Relaxed crystal structures

TmPd2In (Fm-3m), relaxed in r2SCAN:
{"group": "Fm-3m", "cell": {"a": 6.683}, "sites": [["Tm", "4a", 0, 0, 0], ["Pd", "8c", 0.25, 0.25, 0.25], ["In", "4b", 0.5, 0.5, 0.5]]}

LaPd2Ga (Pnma), relaxed in r2SCAN:
{"group": "Pnma", "cell": {"a": 7.74, "b": 7, "c": 5.865}, "sites": [["La", "4c", 0.0379, 0.25, 0.1555], ["Pd", "8d", 0.1729, 0.0526, 0.5891], ["Ga", "4c", 0.3778, 0.25, 0.8425]]}

LaPd2Tl (Fm-3m), relaxed in r2SCAN:
{"group": "Fm-3m", "cell": {"a": 7.031}, "sites": [["La", "4a", 0, 0, 0], ["Pd", "8c", 0.25, 0.25, 0.25], ["Tl", "4b", 0.5, 0.5, 0.5]]}

AcPd2Ga (Pnma), relaxed in r2SCAN:
{"group": "Pnma", "cell": {"a": 7.821, "b": 7.028, "c": 6.138}, "sites": [["Ac", "4c", 0.0323, 0.25, 0.1568], ["Pd", "8d", 0.1716, 0.0542, 0.5869], ["Ga", "4c", 0.3741, 0.25, 0.8422]]}

LaPd2Al (Pnma), relaxed in r2SCAN:
{"group": "Pnma", "cell": {"a": 7.637, "b": 6.966, "c": 6.033}, "sites": [["La", "4c", 0.0338, 0.25, 0.1598], ["Pd", "8d", 0.1731, 0.0527, 0.5868], ["Al", "4c", 0.3775, 0.25, 0.841]]}

AcPd2Al (Pnma), relaxed in r2SCAN:
{"group": "Pnma", "cell": {"a": 7.705, "b": 6.989, "c": 6.327}, "sites": [["Ac", "4c", 0.0269, 0.25, 0.1605], ["Pd", "8d", 0.1708, 0.0543, 0.5849], ["Al", "4c", 0.3728, 0.25, 0.8409]]}

AcPd2Al (R-3m), relaxed in r2SCAN:
{"group": "R-3m", "cell": {"a": 4.396, "c": 15.922}, "sites": [["Ac", "3a", 0, 0, 0], ["Pd", "6c", 0, 0, 0.2051], ["Al", "3b", 0, 0, 0.5]]}

AcPd2In (Pnma), relaxed in r2SCAN:
{"group": "Pnma", "cell": {"a": 7.677, "b": 7.117, "c": 6.851}, "sites": [["Ac", "4c", 0.0183, 0.25, 0.1745], ["Pd", "8d", 0.1797, 0.053, 0.5629], ["In", "4c", 0.3708, 0.25, 0.8273]]}

AcPd2B (Cmcm), relaxed in r2SCAN:
{"group": "Cmcm", "cell": {"a": 6.708, "b": 5.383, "c": 9.204}, "sites": [["Ac", "4a", 0, 0, 0], ["Pd", "8g", 0.2204, 0.3073, 0.25], ["B", "4c", 0, 0.5958, 0.25]]}

AcPd2Al (Cmcm), relaxed in r2SCAN:
{"group": "Cmcm", "cell": {"a": 6.824, "b": 6.93, "c": 8.161}, "sites": [["Ac", "4a", 0, 0, 0], ["Pd", "8g", 0.206, 0.2783, 0.25], ["Al", "4c", 0, 0.5736, 0.25]]}
